Relaxed structures: R-3m Ti5Al2C3(0001) on Fm-3m Al(111)

16 cells of Ti5Al2C3(0001) on 19 of Al(111), with [11-20] along [2-53]; the film is strained by +0.1% and +0.1% in the plane and +0.0% along its normal. The learned potential PET-MAD placed the film on the substrate, for up to three pairs of terminations. DFT then relaxed up to 6 Å on each side of the interface, with the rest of the substrate held and the rest of the film rigid, and the same atoms of each slab alone.

The interface (146 Al, 48 C and 80 Ti atoms), relaxed in r2SCAN+rVV10:
274
Lattice="-1.4063 -12.1793 0 9.8444 -7.3076 0 0 0 40.96" pbc="T T F"
Al 5.624 -16.248 6.665
Al 8.436 -16.248 6.665
Al 1.405 -13.812 6.665
Al 4.217 -13.812 6.665
Al 7.03 -13.812 6.665
Al -0.002 -11.376 6.665
Al 2.811 -11.376 6.665
Al 5.624 -11.376 6.665
Al 8.436 -11.376 6.665
Al 1.405 -8.941 6.665
Al 4.217 -8.941 6.665
Al 7.03 -8.941 6.665
Al -0.002 -6.505 6.665
Al 2.811 -6.505 6.665
Al 5.624 -6.505 6.665
Al 8.436 -6.505 6.665
Al 1.405 -4.069 6.665
Al 4.217 -4.069 6.665
Al -0.002 -1.633 6.665
Al 8.44 -17.867 8.983
Al 4.221 -15.431 8.983
Al 7.033 -15.431 8.983
Al 0.002 -12.995 8.983
Al 2.814 -12.995 8.983
Al 5.627 -12.995 8.983
Al 8.44 -12.995 8.983
Al 1.408 -10.559 8.983
Al 4.221 -10.559 8.983
Al 7.033 -10.559 8.983
Al 0.002 -8.124 8.983
Al 2.814 -8.124 8.983
Al 5.627 -8.124 8.983
Al 8.44 -8.124 8.983
Al 1.408 -5.688 8.983
Al 4.221 -5.688 8.983
Al 7.033 -5.688 8.983
Al 0.002 -3.252 8.983
Al 2.814 -3.252 8.983
Al 7.032 -17.051 11.28
Al 2.813 -14.615 11.28
Al 5.625 -14.615 11.28
Al 8.438 -14.615 11.28
Al 1.406 -12.179 11.28
Al 4.219 -12.179 11.28
Al 7.032 -12.179 11.28
Al 0 -9.744 11.28
Al 2.813 -9.743 11.28
Al 5.625 -9.743 11.28
Al 8.438 -9.743 11.28
Al 1.406 -7.308 11.28
Al 4.219 -7.308 11.28
Al 7.032 -7.308 11.28
Al 0 -4.872 11.28
Al 2.813 -4.872 11.28
Al 5.625 -4.872 11.28
Al 1.406 -2.436 11.28
Al 0 0 11.28
Al 5.625 -16.239 13.576
Al 8.438 -16.239 13.576
Al 1.406 -13.803 13.576
Al 4.219 -13.803 13.576
Al 7.032 -13.803 13.576
Al 0 -11.367 13.576
Al 2.813 -11.367 13.576
Al 5.625 -11.367 13.576
Al 8.438 -11.367 13.576
Al 1.406 -8.931 13.576
Al 4.219 -8.931 13.576
Al 7.032 -8.931 13.576
Al 0 -6.496 13.576
Al 2.813 -6.496 13.576
Al 5.625 -6.496 13.576
Al 8.438 -6.496 13.576
Al 1.406 -4.06 13.576
Al 4.219 -4.06 13.576
Al 0 -1.624 13.576
Al 8.441 -17.904 15.828
Al 7.019 -15.41 15.828
Al 6.995 -5.709 15.827
Al 4.202 -15.44 15.887
Al -0.018 -13.004 15.883
Al 2.785 -13.015 15.872
Al 5.593 -13.01 15.902
Al 8.426 -13.008 15.88
Al 1.397 -10.564 15.903
Al 4.203 -10.568 15.859
Al 7.032 -10.588 15.874
Al -0.013 -8.138 15.884
Al 2.791 -8.114 15.872
Al 5.617 -8.149 15.905
Al 8.419 -8.134 15.887
Al 1.373 -5.707 15.851
Al 4.203 -5.708 15.884
Al 2.816 -3.276 15.85
Al -0.018 -3.241 15.854
Al 7.013 -17.06 17.886
Al 5.72 -10.017 18.144
Al 2.962 -9.519 18.138
Al 2.7 -5.034 18.103
Al -0.105 -4.717 18.102
Al 1.572 -2.445 18.089
Al 8.461 -14.727 18.228
Al 5.699 -14.564 18.228
Al 7.035 -12.316 18.238
Al 3.92 -12.161 18.152
Al 1.269 -12.135 18.243
Al -0.004 -9.851 18.23
Al 6.926 -7.28 18.238
Al 9.73 -7.289 18.232
Al 4.311 -7.23 18.24
Al 5.677 -4.801 18.227
Al 2.837 -14.75 18.254
Al 8.516 -9.652 18.252
Al 1.273 -7.29 18.255
Ti 7.037 -17.054 20.548
Ti 4.54 -15.24 20.57
Ti 7.356 -13.992 20.584
Ti 2.12 -13.396 20.553
Ti 4.989 -12.177 20.562
Ti -0.322 -11.553 20.584
Ti 7.735 -10.96 20.555
Ti 2.438 -10.412 20.562
Ti 5.243 -9.08 20.561
Ti 0.007 -8.493 20.571
Ti 8.116 -7.938 20.571
Ti 2.811 -7.315 20.556
Ti 5.631 -6.125 20.585
Ti 0.387 -5.537 20.565
Ti 3.201 -4.212 20.567
Ti 0.645 -2.437 20.566
C 6.322 -15.435 21.623
C 3.881 -13.592 21.625
C 4.222 -10.555 21.607
C -1.054 -9.935 21.626
C 7.022 -9.333 21.625
C 1.762 -8.742 21.625
C -0.71 -6.897 21.647
C 7.397 -6.296 21.627
C 2.133 -5.673 21.624
C 4.926 -4.476 21.649
C -0.349 -3.88 21.623
C 2.444 -2.627 21.622
C 0.011 -0.807 21.646
C 6.695 -12.373 21.662
C 1.411 -11.788 21.662
C 4.559 -7.505 21.663
Ti 7.739 -18.673 22.925
Ti 5.278 -16.85 22.924
Ti 8.087 -15.631 22.925
Ti 2.814 -15.015 22.931
Ti 5.624 -13.807 22.931
Ti 0.355 -13.199 22.925
Ti 8.445 -12.584 22.926
Ti 3.177 -11.981 22.922
Ti 5.978 -10.748 22.922
Ti 0.706 -10.145 22.931
Ti 8.789 -9.546 22.931
Ti 3.511 -8.938 22.922
Ti 6.337 -7.717 22.932
Ti 1.063 -7.107 22.931
Ti 3.867 -5.885 22.926
Ti 1.41 -4.06 22.918
C 7.036 -17.052 24.215
C 4.573 -15.226 24.211
C 7.386 -14.008 24.216
C 2.115 -13.399 24.213
C 4.927 -12.179 24.214
C -0.348 -11.571 24.217
C 7.738 -10.961 24.214
C 2.465 -10.355 24.214
C 5.276 -9.135 24.214
C 0.003 -8.525 24.212
C 8.091 -7.919 24.211
C 2.815 -7.31 24.214
C 5.63 -6.091 24.218
C 0.359 -5.483 24.214
C 3.167 -4.261 24.214
C 0.705 -2.439 24.214
Ti 6.332 -15.428 25.288
Ti 3.871 -13.601 25.288
Ti 6.684 -12.383 25.288
Ti 1.41 -11.774 25.288
Ti 4.223 -10.556 25.288
Ti -1.051 -9.947 25.288
Ti 7.035 -9.338 25.288
Ti 1.761 -8.729 25.288
Ti 4.574 -7.511 25.288
Ti -0.7 -6.902 25.288
Ti 7.387 -6.293 25.288
Ti 2.113 -5.684 25.288
Ti 4.926 -4.466 25.288
Ti -0.348 -3.857 25.288
Ti 2.465 -2.639 25.288
Ti 0.004 -0.812 25.288
Al 7.742 -18.679 27.572
Al 5.281 -16.852 27.572
Al 8.094 -15.634 27.572
Al 2.82 -15.025 27.572
Al 5.633 -13.807 27.572
Al 0.359 -13.198 27.572
Al 8.445 -12.589 27.572
Al 3.171 -11.98 27.572
Al 5.984 -10.762 27.572
Al 0.71 -10.153 27.572
Al 8.797 -9.544 27.572
Al 3.523 -8.935 27.572
Al 6.336 -7.717 27.572
Al 1.062 -7.109 27.572
Al 3.875 -5.891 27.572
Al 1.413 -4.064 27.572
Ti 6.336 -15.434 29.82
Ti 3.874 -13.607 29.82
Ti 6.687 -12.389 29.82
Ti 1.413 -11.78 29.82
Ti 4.226 -10.562 29.82
Ti -1.048 -9.953 29.82
Ti 7.039 -9.344 29.82
Ti 1.765 -8.735 29.82
Ti 4.578 -7.517 29.82
Ti -0.696 -6.908 29.82
Ti 7.39 -6.299 29.82
Ti 2.117 -5.69 29.82
Ti 4.929 -4.472 29.82
Ti -0.344 -3.863 29.82
Ti 2.468 -2.645 29.82
Ti 0.007 -0.819 29.82
C 7.039 -17.058 30.962
C 4.578 -15.231 30.962
C 7.39 -14.014 30.962
C 2.117 -13.405 30.962
C 4.929 -12.187 30.962
C -0.344 -11.578 30.962
C 7.742 -10.969 30.962
C 2.468 -10.36 30.962
C 5.281 -9.142 30.962
C 0.007 -8.533 30.962
C 8.094 -7.924 30.962
C 2.82 -7.315 30.962
C 5.632 -6.097 30.962
C 0.359 -5.488 30.962
C 3.171 -4.27 30.962
C 0.71 -2.443 30.962
Ti 7.742 -18.682 32.121
Ti 5.281 -16.855 32.121
Ti 8.094 -15.637 32.121
Ti 2.82 -15.028 32.121
Ti 5.632 -13.81 32.121
Ti 0.359 -13.201 32.121
Ti 8.445 -12.592 32.121
Ti 3.171 -11.983 32.121
Ti 5.984 -10.765 32.121
Ti 0.71 -10.156 32.121
Ti 8.797 -9.547 32.121
Ti 3.523 -8.939 32.121
Ti 6.335 -7.721 32.121
Ti 1.062 -7.112 32.121
Ti 3.874 -5.894 32.121
Ti 1.413 -4.067 32.121
Al 6.343 -15.435 34.349
Al 3.882 -13.608 34.349
Al 6.695 -12.39 34.349
Al 1.421 -11.781 34.349
Al 4.234 -10.563 34.349
Al -1.04 -9.954 34.349
Al 7.046 -9.345 34.349
Al 1.773 -8.736 34.349
Al 4.585 -7.518 34.349
Al -0.689 -6.909 34.349
Al 7.398 -6.3 34.349
Al 2.124 -5.691 34.349
Al 4.937 -4.473 34.349
Al -0.337 -3.864 34.349
Al 2.476 -2.647 34.349
Al 0.015 -0.82 34.349

The strained slab of R-3m Ti5Al2C3(0001) alone (32 Al, 48 C and 80 Ti atoms), relaxed in r2SCAN+rVV10:
160
Lattice="-1.4063 -12.1793 0 9.8444 -7.3076 0 0 0 26.88" pbc="T T F"
Ti 7.038 -17.052 6.566
Ti 4.577 -15.225 6.566
Ti 7.39 -14.008 6.566
Ti 2.116 -13.399 6.566
Ti 4.929 -12.181 6.566
Ti -0.345 -11.572 6.566
Ti 7.742 -10.963 6.566
Ti 2.468 -10.354 6.566
Ti 5.281 -9.136 6.566
Ti 0.007 -8.527 6.566
Ti 8.093 -7.918 6.566
Ti 2.82 -7.309 6.566
Ti 5.632 -6.091 6.566
Ti 0.358 -5.482 6.566
Ti 3.171 -4.264 6.566
Ti 0.71 -2.437 6.566
C 6.335 -15.427 7.587
C 3.873 -13.6 7.587
C 6.686 -12.382 7.587
C 1.412 -11.773 7.587
C 4.225 -10.555 7.587
C -1.049 -9.946 7.587
C 7.038 -9.337 7.587
C 1.764 -8.728 7.587
C 4.577 -7.51 7.587
C -0.697 -6.901 7.587
C 7.389 -6.292 7.587
C 2.116 -5.683 7.587
C 4.928 -4.465 7.587
C -0.346 -3.857 7.587
C 2.467 -2.639 7.587
C 0.006 -0.812 7.587
Ti 7.741 -18.674 8.914
Ti 5.28 -16.847 8.914
Ti 8.092 -15.63 8.914
Ti 2.819 -15.021 8.914
Ti 5.631 -13.803 8.914
Ti 0.358 -13.194 8.914
Ti 8.444 -12.585 8.914
Ti 3.17 -11.976 8.914
Ti 5.983 -10.758 8.914
Ti 0.709 -10.149 8.914
Ti 8.796 -9.54 8.914
Ti 3.522 -8.931 8.914
Ti 6.334 -7.713 8.914
Ti 1.061 -7.104 8.914
Ti 3.873 -5.886 8.914
Ti 1.412 -4.059 8.914
C 7.038 -17.052 10.193
C 4.577 -15.225 10.193
C 7.39 -14.007 10.193
C 2.116 -13.398 10.193
C 4.929 -12.18 10.193
C -0.345 -11.571 10.193
C 7.742 -10.962 10.193
C 2.468 -10.353 10.193
C 5.28 -9.135 10.193
C 0.007 -8.526 10.193
C 8.093 -7.917 10.193
C 2.819 -7.308 10.193
C 5.632 -6.09 10.193
C 0.358 -5.481 10.193
C 3.171 -4.263 10.193
C 0.71 -2.437 10.193
Ti 6.335 -15.427 11.265
Ti 3.874 -13.601 11.265
Ti 6.686 -12.383 11.265
Ti 1.413 -11.774 11.265
Ti 4.225 -10.556 11.265
Ti -1.048 -9.947 11.265
Ti 7.038 -9.338 11.265
Ti 1.764 -8.729 11.265
Ti 4.577 -7.511 11.265
Ti -0.697 -6.902 11.265
Ti 7.39 -6.293 11.265
Ti 2.116 -5.684 11.265
Ti 4.929 -4.466 11.265
Ti -0.345 -3.857 11.265
Ti 2.467 -2.639 11.265
Ti 0.006 -0.812 11.265
Al 7.745 -18.679 13.55
Al 5.284 -16.852 13.55
Al 8.097 -15.634 13.55
Al 2.823 -15.025 13.55
Al 5.635 -13.807 13.55
Al 0.362 -13.198 13.55
Al 8.448 -12.589 13.55
Al 3.174 -11.98 13.55
Al 5.987 -10.762 13.55
Al 0.713 -10.153 13.55
Al 8.8 -9.544 13.55
Al 3.526 -8.935 13.55
Al 6.339 -7.717 13.55
Al 1.065 -7.108 13.55
Al 3.877 -5.89 13.55
Al 1.416 -4.064 13.55
Ti 6.338 -15.434 15.798
Ti 3.877 -13.607 15.798
Ti 6.69 -12.389 15.798
Ti 1.416 -11.78 15.798
Ti 4.229 -10.562 15.798
Ti -1.045 -9.953 15.798
Ti 7.042 -9.344 15.798
Ti 1.768 -8.735 15.798
Ti 4.581 -7.517 15.798
Ti -0.693 -6.908 15.798
Ti 7.393 -6.299 15.798
Ti 2.119 -5.69 15.798
Ti 4.932 -4.472 15.798
Ti -0.342 -3.863 15.798
Ti 2.471 -2.645 15.798
Ti 0.01 -0.818 15.798
C 7.042 -17.058 16.94
C 4.581 -15.231 16.94
C 7.393 -14.013 16.94
C 2.119 -13.404 16.94
C 4.932 -12.187 16.94
C -0.342 -11.578 16.94
C 7.745 -10.968 16.94
C 2.471 -10.36 16.94
C 5.284 -9.142 16.94
C 0.01 -8.533 16.94
C 8.096 -7.924 16.94
C 2.823 -7.315 16.94
C 5.635 -6.097 16.94
C 0.362 -5.488 16.94
C 3.174 -4.27 16.94
C 0.713 -2.443 16.94
Ti 7.745 -18.682 18.099
Ti 5.284 -16.855 18.099
Ti 8.096 -15.637 18.099
Ti 2.823 -15.028 18.099
Ti 5.635 -13.81 18.099
Ti 0.361 -13.201 18.099
Ti 8.448 -12.592 18.099
Ti 3.174 -11.983 18.099
Ti 5.987 -10.765 18.099
Ti 0.713 -10.156 18.099
Ti 8.799 -9.547 18.099
Ti 3.526 -8.938 18.099
Ti 6.338 -7.721 18.099
Ti 1.065 -7.112 18.099
Ti 3.877 -5.894 18.099
Ti 1.416 -4.067 18.099
Al 6.346 -15.435 20.327
Al 3.885 -13.608 20.327
Al 6.698 -12.39 20.327
Al 1.424 -11.781 20.327
Al 4.236 -10.563 20.327
Al -1.037 -9.954 20.327
Al 7.049 -9.345 20.327
Al 1.775 -8.736 20.327
Al 4.588 -7.518 20.327
Al -0.686 -6.909 20.327
Al 7.401 -6.3 20.327
Al 2.127 -5.691 20.327
Al 4.94 -4.473 20.327
Al -0.334 -3.864 20.327
Al 2.479 -2.646 20.327
Al 0.018 -0.82 20.327
